Relaxed point defects in ThZnSe3 (Cmcm)

Each is one defect in a periodic cell, named by the atoms that it adds and removes. Nearby atoms may have rearranged, and its site needn't be the most stable one. Unless it was free, the lattice is the bulk crystal's, which may come from another functional.

One Se vacancy (Se35Th12Zn12), relaxed in r2SCAN:
59
Lattice="-12.2737 0 0 -6.1368 -6.4057 -9.067 0 0 18.1339" pbc="T T T"
Zn -6.137 -6.148 -8.073
Se -14.345 -5.51 -6.8
Se -10.202 -5.51 -6.8
Zn -6.137 -6.148 -5.528
Se -16.417 -4.641 -4.113
Se -8.13 -4.641 -4.113
Se -12.274 -4.602 -3.991
Th -6.137 -3.341 -2.258
Th -14.272 -3.095 -2.342
Th -10.276 -3.095 -2.342
Se -16.233 -4.496 -0.551
Se -8.314 -4.496 -0.551
Se -12.274 -4.522 -0.524
Zn -14.295 -6.162 -0.129
Zn -10.253 -6.162 -0.129
Se -6.137 -1.947 0.503
Se -10.321 -1.779 0.513
Se -1.952 -1.779 0.513
Se -14.318 -5.413 2.267
Se -10.229 -5.413 2.267
Se -6.137 -5.395 2.267
Th -12.274 -3.213 2.267
Th -8.195 -3.171 2.267
Th -4.079 -3.171 2.267
Se -6.137 -1.947 4.03
Se -10.321 -1.779 4.02
Se -1.952 -1.779 4.02
Zn -8.435 -0.018 4.601
Zn -3.838 -0.018 4.601
Zn -14.295 -6.162 4.662
Zn -10.253 -6.162 4.662
Se -16.233 -4.496 5.084
Se -12.274 -4.522 5.057
Se -8.314 -4.496 5.084
Th -6.137 -3.341 6.792
Se -8.11 -1.053 6.839
Se -4.163 -1.053 6.839
Th -14.272 -3.095 6.875
Th -10.276 -3.095 6.875
Se -12.274 -0.904 6.89
Se -12.274 -4.602 8.524
Se -16.417 -4.641 8.646
Se -8.13 -4.641 8.646
Zn -12.274 -0.36 9.273
Se -6.137 -1.984 9.594
Se -10.228 -1.896 9.649
Se -2.046 -1.896 9.649
Th -12.274 -3.393 11.334
Th -8.21 -3.207 11.334
Th -4.064 -3.207 11.334
Se -10.228 -1.896 13.019
Se -2.046 -1.896 13.019
Se -6.137 -1.984 13.074
Zn -12.274 -0.36 13.395
Se -8.11 -1.053 15.829
Se -4.163 -1.053 15.829
Se -12.274 -0.904 15.777
Zn -8.435 -0.018 18.066
Zn -3.838 -0.018 18.066
